Relaxed structures: amorphous Si49.5Al40.5Y10 oxide

A learned potential made each cell by melting and quenching, and set its density. DFT then relaxed only the atoms.

A cell of the glass (Al11O49Si14Y3), relaxed in r2SCAN:
77
Lattice="10.1786 0 0 0 10.1786 0 0 0 10.1786" pbc="T T T"
O 0.914 4.629 0.128
O 0.312 1.385 0.312
O 2.913 1.065 0.431
Si 1.532 0.249 0.453
O 7.934 2.605 0.588
Si 3.55 2.532 0.769
O 7.884 5.419 0.797
Al 6.745 1.237 1.172
Si 9.273 1.855 1.252
O 4.517 6.748 1.27
O 5.061 2.322 1.514
O 8.441 0.58 1.81
O 2.638 3.346 1.796
Al 1.131 4.197 1.798
O 1.486 9.684 1.89
Al 7.89 6.242 2.286
O 10.064 2.76 2.434
O 6.646 7.58 2.507
Si 5.111 7.034 2.753
O 6.234 0.713 2.87
O 0.762 5.387 2.999
O 9.14 7.356 2.989
Si 5.303 2.02 3.182
Y 7.884 9.269 3.454
Si 1.337 9.487 3.488
O 5.148 5.629 3.569
O 4.259 8.139 3.576
O 7.731 5.253 3.711
O 6.241 3.174 3.778
Si 0.23 6.666 3.804
O 1.269 7.915 3.802
O 0.043 0.23 3.903
O 3.981 1.896 3.982
Al 0.167 2.041 4.095
Si 6.337 4.728 4.259
O 2.586 9.923 4.468
Si 3.783 8.869 4.947
O 1.599 2.361 5.055
O 10.113 6.366 5.38
O 6.502 7.927 5.439
O 7.622 0.046 5.503
Al 3.243 1.765 5.527
O 9.382 2.423 5.504
O 4.886 9.997 5.501
O 6.145 4.747 5.884
Si 6.313 9.385 6.062
O 3.386 7.96 6.187
Al 8.282 1.436 6.444
Al 0.751 2.056 6.685
O 4.201 2.932 6.712
Si 9.852 6.781 6.938
O 2.395 1.252 7.106
O 6.881 2.055 7.121
Al 5.905 3.439 7.138
O 0.285 8.283 7.218
O 9.729 0.896 7.41
Y 6.259 6.497 7.365
O 8.361 6.636 7.419
O 6.24 9.259 7.664
O 1.336 3.365 7.897
O 0.736 5.917 7.94
Al 3.036 2.669 8.02
Y 2.478 7.83 8.126
Al 9.908 9.569 8.316
O 6.415 4.449 8.521
O 4.28 6.485 8.649
O 9.126 4.012 8.682
Si 0.452 4.493 8.78
O 8.437 9.248 9.136
Si 6.845 9.239 9.192
O 1.167 9.484 9.361
O 3.777 3.145 9.487
Al 7.73 4.258 9.709
O 6.247 7.779 9.67
O 3.612 8.608 9.784
Si 4.643 7.404 9.958
O 6.248 0.235 10.079

A cell of the glass (Al11O49Si14Y3), relaxed in r2SCAN:
77
Lattice="10.1786 0 0 0 10.1786 0 0 0 10.1786" pbc="T T T"
O 5.199 2.352 0.043
O 9.466 5.225 0.285
O 7.216 8.846 0.356
O 0.122 1.52 0.471
O 1.787 6.473 0.514
O 4.543 6.561 0.512
Si 4.056 3.307 0.653
Al 0.07 6.817 0.793
O 7.617 1.217 1.038
Si 8.185 4.43 0.967
O 6.96 5.442 1.245
O 2.729 2.7 1.343
O 4.68 4.335 1.721
Si 5.401 5.8 1.686
Al 7.558 9.778 1.766
Al 9.283 1.575 1.893
O 8.671 3.451 2.127
O 9.293 9.914 2.199
O 9.979 7.264 2.429
Si 2.17 2.267 2.812
O 2.739 0.75 3.027
O 0.543 2.196 2.991
O 5.362 6.65 3.031
Al 9.917 8.722 3.316
O 6.814 9.519 3.407
O 8.078 1.456 3.672
O 2.757 3.194 3.996
O 1.166 9.209 4.328
Y 9.154 3.152 4.354
Si 2.513 10.168 4.428
Y 5.522 8.127 4.524
Si 7.77 0.209 4.682
O 7.959 4.806 4.741
O 8.847 9.077 4.78
O 3.756 9.263 4.813
O 1.968 1.11 5.603
Al 2.204 2.958 5.61
O 0.732 4.116 5.603
O 6.435 0.175 5.828
O 9.667 6.521 5.844
O 8.77 1.017 5.973
Si 8.215 5.691 6.014
O 2.141 6.482 6.031
O 6.938 6.746 6.125
Si 0.77 5.617 6.281
Y 0.273 9.57 6.343
O 5.056 2.345 6.843
O 4.634 7.387 6.797
O 2.847 3.825 7.034
Si 5.688 0.909 7.13
Si 3.017 7.317 7.127
O 8.406 4.827 7.377
O 2.295 8.758 7.368
Si 5.958 6.555 7.455
Al 8.437 0.707 7.679
O 5.492 5.06 7.689
Al 4.473 3.687 7.756
O 0.671 5.475 7.919
O 8.355 9.179 7.949
O 4.711 10.105 7.888
O 10.094 1.016 8.084
O 6.933 1.349 8.264
Al 2.08 4.545 8.545
O 3.01 6.393 8.506
Al 3.165 9.841 8.629
O 6.799 7.188 8.656
Al 9.422 4.495 8.771
O 0.739 3.344 8.934
O 2.297 1.114 8.988
Si 0.826 1.694 9.269
Si 7.962 8.222 9.253
O 3.547 3.97 9.393
O 7.932 3.523 9.75
O 9.395 7.633 9.674
Al 6.867 2.074 9.939
O 3.207 8.663 9.894
Si 3.141 7.088 10.09

A cell of the glass (Al12O49Si14Y2), relaxed in r2SCAN:
77
Lattice="10.1395 0 0 0 10.1395 0 0 0 10.1395" pbc="T T T"
O 3.702 7.977 0.019
O 7.424 6.257 0.331
Al 0.676 8.652 0.341
O 9.263 2.286 0.526
O 7.035 3.848 0.59
Si 0.43 1.366 0.787
Al 7.471 2.149 0.757
Al 3.374 2.274 0.806
O 1.538 2.559 0.761
O 3.507 0.497 0.917
Al 0.187 4.041 0.977
O 9.162 8.182 0.977
Si 3.364 9.055 1.22
O 1.823 8.692 1.596
Al 7.491 5.173 1.918
O 1.339 4.939 1.961
O 4.135 3.146 2.134
O 8.978 4.196 2.275
O 0.39 0.973 2.416
O 7.46 1.642 2.455
O 4.277 8.641 2.538
O 5.91 5.144 2.927
O 7.984 6.639 2.904
Al 8.721 8.219 2.853
Si 4.581 4.187 3.251
Si 1.731 4.927 3.491
O 7.258 9.041 3.461
Si 0.911 0.033 3.694
Al 6.729 0.591 3.655
O 3.329 5.2 3.66
O 10.061 8.924 3.69
Y 9.064 2.636 3.771
O 5.024 0.638 3.895
Si 4.046 9.518 3.92
O 2.472 9.898 3.969
O 1.333 3.453 4.199
Y 6.321 7.147 4.294
O 0.822 6.006 4.36
O 4.982 3.497 4.675
O 0.574 1.163 4.887
O 7.581 1.37 5.043
O 4.548 8.531 5.127
O 8.987 4.349 5.282
Si 9.761 5.796 5.404
Si 1.464 2.435 5.537
O 8.575 6.91 5.567
O 3.01 2.036 5.767
Si 4.394 2.88 6.057
Si 7.177 1.554 6.633
O 6.233 7.331 6.625
O 5.594 1.994 6.683
O 0.642 2.991 6.771
Al 4.772 8.339 6.925
O 3.925 4.073 7.044
O 0.177 5.63 6.964
Al 9.243 3.874 7.08
Al 7.778 6.757 7.149
O 8.118 2.604 7.35
O 7.36 0.156 7.455
O 3.352 7.559 7.528
O 7.893 5.108 7.814
O 5.035 9.59 8.111
Al 0.172 6.179 8.63
O 8.836 7.378 8.571
Si 3.986 4.396 8.651
Si 6.408 10.064 8.783
O 5.348 5.199 8.896
Si 2.932 7.144 8.997
O 2.83 5.519 9.063
O 1.262 7.475 9.242
Al 6.953 4.875 9.316
O 3.825 3.045 9.471
O 9.978 4.856 9.631
O 6.949 8.771 9.676
O 6.558 1.161 9.798
O 0.49 0.128 9.94
Si 8.035 7.678 9.995

A cell of the glass (Al11O49Si14Y3), relaxed in r2SCAN:
77
Lattice="10.1786 0 0 0 10.1786 0 0 0 10.1786" pbc="T T T"
O 1.655 4.327 0.355
O 9.229 4.44 0.572
Si 5.793 1.833 0.741
O 7.19 9.087 0.658
Si 3.542 9.911 0.928
Al 7.625 4.065 1.025
O 4.97 0.494 1.128
O 3.717 8.337 1.24
Si 0.414 4.798 1.348
O 4.488 5.899 1.283
O 7.31 2.168 1.49
O 5.032 3.073 1.488
O 0.521 6.326 1.841
O 2.64 0.256 2.182
Si 4.351 7.221 2.18
Si 7.069 8.706 2.196
O 7.087 4.723 2.57
O 8.181 7.592 2.588
O 0.454 3.798 2.664
O 5.819 7.72 2.694
Al 5.677 3.724 2.997
Al 9.878 7.352 2.987
O 6.994 9.994 3.131
Al 7.581 1.428 3.165
O 2.733 2.583 3.327
Si 2.695 0.971 3.603
O 3.581 7.015 3.61
O 0.074 8.928 3.558
O 9.211 1.295 3.663
Si 1.549 3.541 3.803
O 4.902 4.828 4.095
O 6.563 2.589 4.169
O 2.129 5.022 4.175
Y 7.252 6.265 4.208
Si 10.06 0.111 4.356
O 9.433 6.363 4.374
O 1.412 0.656 4.508
Si 3.586 5.679 4.532
O 3.941 0.74 4.628
O 0.915 3.124 5.254
O 8.072 4.553 5.825
Y 0.062 5.129 5.833
Al 6.966 3.143 5.852
O 9.441 10.125 5.888
O 3.606 5.738 6.137
Si 3.944 1.248 6.176
O 3.447 2.853 6.338
O 6.395 7.123 6.415
O 5.364 1.021 6.779
O 7.758 1.842 6.777
Al 1.636 2.463 6.83
O 2.625 0.741 7.024
O 5.863 4.027 6.956
Si 9.142 0.961 7.119
Al 4.15 4.352 7.062
O 4.045 8.511 7.414
O 0.184 1.855 7.533
O 9.567 6.332 7.46
Si 5.512 7.907 7.588
O 1.572 4.073 7.724
Y 7.382 5.559 7.818
O 1.108 8.575 7.824
Al 6.603 0.833 7.978
Al 2.641 9.398 8.042
O 6.498 9.117 8.191
Si 0.264 7.35 8.43
O 8.442 0.304 8.456
O 3.722 4.767 8.844
O 5.611 6.731 8.757
O 1.446 6.374 9.035
Si 2.036 4.873 9.063
Al 7.96 9.01 9.321
O 6.101 1.775 9.356
O 9.219 7.846 9.374
O 2.915 10.041 9.653
O 6.654 4.666 9.849
Al 5.075 5.464 9.904

A cell of the glass (Al11O49Si14Y3), relaxed in r2SCAN:
77
Lattice="10.1786 0 0 0 10.1786 0 0 0 10.1786" pbc="T T T"
Al 6.747 5.659 0.411
Si 2.449 6.261 0.48
Al 9.864 4.733 0.565
O 1.514 10.174 0.558
Al 8.623 1.88 0.791
O 5.484 4.521 0.786
O 9.059 0.003 0.963
Si 3.948 4.498 1.118
O 0.895 6.12 1.068
O 8.375 5.479 1.164
O 9.84 3.218 1.492
O 6.475 7.033 1.519
O 3.498 6.021 1.809
O 3.914 9.8 1.758
Si 2.34 9.957 1.914
O 3.403 3.314 2.044
Y 4.684 7.953 2.387
O 8.093 1.77 2.493
Al 7.911 6.644 2.519
O 1.825 8.551 2.597
O 1.93 1.158 2.74
Al 0.704 7.224 2.685
O 9.227 7.79 2.685
Y 8.412 9.904 3.13
Si 2.604 2.541 3.216
Al 9.427 2.667 3.273
O 6.481 8.981 3.661
O 1.45 3.512 3.885
O 1.079 6.135 3.945
O 7.485 6.043 4.076
O 9.071 4.004 4.267
O 9.655 1.167 4.375
O 3.61 2.184 4.413
O 4.768 7.38 4.656
O 6.496 3.669 4.829
Si 7.74 4.653 4.829
Si 1.525 4.908 4.86
Si 5.563 8.794 5.006
O 4.421 9.885 5.01
O 3.136 5.094 5.289
Al 3.263 0.806 5.546
O 1.628 0.412 5.671
Y 4.701 3.488 5.831
Si 0.094 0.798 5.875
Al 4.025 6.51 6.022
O 0.733 4.759 6.248
O 9.469 9.592 6.34
O 6.386 8.771 6.374
O 8.021 4.985 6.561
O 5.363 5.505 6.742
O 3.868 1.769 6.9
O 10.046 2.023 6.887
O 3.288 7.504 7.149
Al 9.729 5.388 7.335
O 9.724 7.089 7.429
Si 6.645 4.944 7.56
Si 9.371 8.627 7.674
O 6.226 3.356 7.754
Si 6.458 9.257 7.945
O 6.475 0.718 7.981
Al 0.449 2.671 8.385
O 7.921 8.748 8.384
Si 3.366 1.483 8.456
O 3.066 10.106 8.486
Al 3.578 8.452 8.552
O 2.117 2.447 8.703
Si 6.191 2.065 8.848
O 5.321 8.588 8.832
O 0.183 9.217 8.818
O 9.99 4.38 8.903
O 7.045 5.68 8.893
O 4.646 1.999 9.362
O 9.862 1.595 9.57
Si 0.089 0.067 10.038
O 7.274 2.35 9.973
O 2.911 4.816 10.038
O 2.857 7.595 9.954

A cell of the glass (Al13O52Si14Y3), relaxed in r2SCAN:
82
Lattice="10.3574 0 0 0 10.3574 0 0 0 10.3574" pbc="T T T"
O 2.443 7.688 0.24
O 1.545 2.442 0.374
Si 9.027 6.03 0.398
O 5.647 6.384 0.41
O 5.643 1.628 0.455
O 8.397 7.489 0.731
Si 1.354 6.683 0.867
Al 2.656 3.786 0.992
Al 6.663 7.817 1.108
O 2.803 10.188 1.112
O 1.893 5.282 1.364
Y 9.347 9.43 1.41
Al 2.184 1.335 1.654
O 9.084 5.145 1.791
Al 5.248 2.492 1.866
O 5.987 4.059 1.914
Si 5.592 5.589 1.861
O 3.428 2.562 2.09
O 0.515 7.593 2.105
O 7.145 9.264 2.09
O 6.651 6.649 2.566
O 0.815 1.046 2.681
O 4.195 5.758 2.673
O 8.744 0.674 2.985
Al 7.085 0.151 3.339
O 6.122 1.682 3.325
Si 9.518 4.774 3.335
O 9.658 3.173 3.509
Si 9.978 1.556 3.65
O 0.547 5.539 3.705
Si 0.914 7.107 3.66
O 2.461 7.432 3.715
Si 3.802 6.55 4.042
O 8.575 5.495 4.521
O 4.907 7.615 4.462
Y 6.931 7.472 4.603
O 0.122 7.97 4.811
O 6.871 9.608 4.824
Si 6.106 2.442 4.859
O 6.874 3.846 4.901
O 10.161 1.098 5.166
O 4.58 2.668 5.172
O 3.438 5.585 5.258
Si 7.727 4.848 5.817
O 6.865 1.513 5.904
O 2.266 1.898 6.346
Si 0.734 8.223 6.349
O 1.808 9.512 6.301
Al 0.98 0.863 6.402
O 6.854 6.087 6.405
Al 6.34 10.287 6.435
O 4.527 0.107 6.549
Al 3.916 1.818 6.494
Al 3.15 6.289 6.797
O 1.527 6.939 6.851
O 8.621 4.276 7.032
Al 3.399 9.295 7.232
O 4.132 7.706 7.3
O 6.928 8.834 7.448
O 9.97 8.792 7.352
O 4.036 5.255 7.943
O 0.392 1.052 8.126
O 4.371 2.551 8.115
O 6.414 0.639 8.376
O 1.939 3.711 8.427
Y 5.804 6.744 8.418
Si 8.327 4.011 8.64
Si 3.512 3.887 8.652
Al 10.069 9.884 8.696
O 6.856 3.425 8.775
O 2.903 9.669 8.846
Si 7.036 9.606 8.904
Al 0.779 2.59 9.09
Al 5.821 2.102 9.185
O 9.546 3.228 9.288
O 8.187 5.464 9.473
O 8.519 9.9 9.557
O 6.223 8.61 9.874
O 3.918 4.012 10.198
O 0.151 6.367 10.191
O 0.622 9.515 10.177
Si 2.287 9.29 10.261
